Relaxed structures from a DFT study of these cases:
- MoCl5 adsorbed on a full inhibitor layer of N,N-dimethylaniline (bound by PhNMe2 → C8H10N* + ½ H2; 2.0 per nm²) on bare W(110)
- MoCl5 adsorbed on a full inhibitor layer of N,N-dimethylaniline (bound by PhNMe2 → C8H10N* + ½ H2; 2.0 per nm²), less one molecule per cell, on bare W(110)
- the reaction MoCl5 → MoCl4* + Cl* at a full inhibitor layer of N,N-dimethylaniline (bound by PhNMe2 → C8H10N* + ½ H2; 2.0 per nm²), less one molecule per cell, on bare W(110)

They can include metastable forms and reference structures, such as a clean host or a free molecule. Learned potentials proposed many of the starting structures, and made any amorphous part.

A slab (C16H20N2W84), relaxed in r2SCAN+rVV10 with the first 42 atoms held:
122
Lattice="12.9382 0 0 -5.9863 11.47 0 0 0 25" pbc="T T F"
W 3.862 0.273 6
W 11.586 0.819 6
W 6.373 1.365 6
W 1.159 1.912 6
W 8.883 2.458 6
W 3.669 3.004 6
W -1.545 3.55 6
W 6.179 4.096 6
W 0.965 4.643 6
W 8.69 5.189 6
W 3.476 5.735 6
W -1.738 6.281 6
W 5.986 6.827 6
W 0.772 7.374 6
W 8.497 7.92 6
W 3.283 8.466 6
W -1.931 9.012 6
W 5.793 9.558 6
W 0.579 10.104 6
W -4.635 10.651 6
W 3.09 11.197 6
W 0 0 8.235
W 7.724 0.546 8.235
W 2.51 1.092 8.235
W 10.235 1.639 8.235
W 5.021 2.185 8.235
W -0.193 2.731 8.235
W 7.531 3.277 8.235
W 2.317 3.823 8.235
W 10.042 4.37 8.235
W 4.828 4.916 8.235
W -0.386 5.462 8.235
W 7.338 6.008 8.235
W 2.124 6.554 8.235
W -3.09 7.101 8.235
W 4.635 7.647 8.235
W -0.579 8.193 8.235
W 7.145 8.739 8.235
W 1.931 9.285 8.235
W -3.283 9.832 8.235
W 4.441 10.378 8.235
W -0.772 10.924 8.235
W 3.864 0.275 10.47
W 11.598 0.812 10.487
W 6.364 1.357 10.474
W 1.155 1.895 10.474
W 8.877 2.464 10.463
W 3.673 3.014 10.471
W -1.55 3.541 10.478
W 6.196 4.1 10.46
W 0.965 4.648 10.487
W 8.69 5.197 10.453
W 3.473 5.749 10.46
W -1.744 6.281 10.484
W 5.983 6.813 10.477
W 0.769 7.373 10.456
W 8.488 7.913 10.488
W 3.276 8.473 10.476
W -1.927 9.017 10.468
W 5.795 9.552 10.491
W 0.584 10.104 10.476
W -4.634 10.643 10.461
W 3.092 11.217 10.47
W 2.546 1.098 12.614
W 5.047 2.152 12.635
W 7.532 3.267 12.574
W 2.349 3.774 12.628
W 10.027 4.379 12.65
W -0.425 5.488 12.648
W -3.071 7.139 12.633
W -0.6 8.187 12.627
W 7.202 8.751 12.639
W 1.899 9.273 12.6
W -3.258 9.862 12.626
W -0.765 10.917 12.649
W 12.926 -0.001 12.742
W 7.72 0.512 12.657
W 10.188 1.663 12.693
W -0.171 2.755 12.692
W 4.821 4.882 12.686
W 7.341 6.008 12.715
W 2.112 6.539 12.743
W 4.61 7.676 12.73
W 4.429 10.367 12.765
C -1.302 4.28 14.443
C 3.246 4.942 14.574
C 7.614 7.31 14.562
C 9.577 0.467 14.654
C 11.657 1.783 14.724
C 5.397 6.15 14.703
N -0.574 3.032 14.826
H 10.587 4.275 14.83
C 4.695 4.885 14.839
C 3.244 7.391 14.797
C 12.481 0.572 14.875
C 10.228 1.749 14.887
H 2.74 4.001 14.866
N 6.845 6.102 14.86
C 2.479 6.166 14.863
C 4.708 7.432 14.882
H 7.125 8.253 14.874
C 4.327 10.681 14.897
C 5.776 10.788 14.873
H 8.517 0.432 14.957
H -0.823 5.112 14.986
H 8.57 7.261 15.086
H 2.746 8.282 15.173
H 6.312 9.959 15.316
H 9.686 2.537 15.39
H 5.09 4.067 15.426
H 0.425 0.613 15.503
H 1.633 6.127 15.542
H 5.151 8.17 15.546
H 3.879 9.944 15.556
H 7.073 4.218 15.766
H 1.104 2.421 15.942
H 0.809 4.156 15.9
C 7.37 5.253 15.934
H 8.457 5.302 15.893
C 0.329 3.183 15.972
H -0.233 3.115 16.909
H 7.012 5.599 16.909

A slab (C16Cl5H20MoN2W84, net moment 0.9 μB), relaxed in r2SCAN+rVV10 with the first 42 atoms held:
128
Lattice="12.9382 0 0 -5.9863 11.47 0 0 0 25" pbc="T T F"
W 3.862 0.273 6
W 11.586 0.819 6
W 6.373 1.365 6
W 1.159 1.912 6
W 8.883 2.458 6
W 3.669 3.004 6
W -1.545 3.55 6
W 6.179 4.096 6
W 0.965 4.643 6
W 8.69 5.189 6
W 3.476 5.735 6
W -1.738 6.281 6
W 5.986 6.827 6
W 0.772 7.374 6
W 8.497 7.92 6
W 3.283 8.466 6
W -1.931 9.012 6
W 5.793 9.558 6
W 0.579 10.104 6
W -4.635 10.651 6
W 3.09 11.197 6
W 0 0 8.235
W 7.724 0.546 8.235
W 2.51 1.092 8.235
W 10.235 1.639 8.235
W 5.021 2.185 8.235
W -0.193 2.731 8.235
W 7.531 3.277 8.235
W 2.317 3.823 8.235
W 10.042 4.37 8.235
W 4.828 4.916 8.235
W -0.386 5.462 8.235
W 7.338 6.008 8.235
W 2.124 6.554 8.235
W -3.09 7.101 8.235
W 4.635 7.647 8.235
W -0.579 8.193 8.235
W 7.145 8.739 8.235
W 1.931 9.285 8.235
W -3.283 9.832 8.235
W 4.441 10.378 8.235
W -0.772 10.924 8.235
W 3.839 0.279 10.461
W 11.585 0.813 10.479
W 6.368 1.357 10.461
W 1.143 1.895 10.461
W 8.876 2.459 10.462
W 3.676 3.015 10.473
W -1.556 3.54 10.468
W 6.194 4.089 10.46
W 0.97 4.652 10.479
W 8.7 5.199 10.456
W 3.48 5.756 10.452
W -1.735 6.282 10.476
W 5.992 6.816 10.467
W 0.786 7.381 10.465
W 8.503 7.929 10.501
W 3.275 8.48 10.498
W -1.928 9.023 10.471
W 5.795 9.552 10.481
W 0.587 10.086 10.47
W -4.639 10.649 10.467
W 3.079 11.205 10.481
W 7.694 0.547 12.637
W 2.5 1.109 12.617
W 7.538 3.26 12.575
W 2.335 3.826 12.595
W 10.046 4.357 12.644
W -0.389 5.449 12.6
W -0.6 8.166 12.648
W 7.175 8.74 12.627
W -0.785 10.927 12.638
W 12.915 0.014 12.699
W 10.188 1.654 12.701
W 5.046 2.187 12.693
W -0.173 2.75 12.68
W 4.841 4.897 12.666
W 7.362 5.987 12.693
W 2.163 6.545 12.745
W -3.059 7.105 12.653
W 4.64 7.674 12.718
W 1.874 9.303 12.725
W -3.293 9.888 12.753
W 4.421 10.373 12.769
C -1.248 4.235 14.417
C 3.292 4.968 14.587
C 7.703 7.241 14.551
C 9.667 0.423 14.716
Cl 3.559 1.832 14.729
C 11.733 1.751 14.718
C 5.502 6.083 14.693
N -0.516 3.005 14.823
H 10.63 4.224 14.784
C 4.746 4.854 14.827
N 6.942 6.027 14.841
C 12.569 0.55 14.86
C 10.306 1.709 14.898
H 2.754 4.067 14.9
C 2.579 6.21 14.888
C 3.415 7.371 14.882
C 4.851 7.37 14.882
H 7.2 8.177 14.859
Mo -1.011 9.96 14.927
C 4.434 10.648 14.912
C 5.882 10.764 14.858
H 8.624 0.38 15.046
H -0.775 5.059 14.967
Cl -1.432 7.534 14.97
H 8.65 7.216 15.09
Cl 1.355 9.556 15.234
H 2.993 8.257 15.307
H 6.437 9.937 15.283
Cl -3.425 10.042 15.251
H 0.543 0.596 15.442
H 9.776 2.49 15.423
H 5.116 4.007 15.388
H 1.714 6.208 15.545
H 5.333 8.115 15.509
H 4.006 9.898 15.567
H 7.159 4.12 15.7
H 8.565 5.185 15.824
H 0.862 4.148 15.888
C 7.478 5.147 15.884
H 1.14 2.409 15.988
C 0.374 3.179 15.978
Cl 5.361 0.069 16.621
H -0.207 3.143 16.905
H 7.142 5.477 16.872
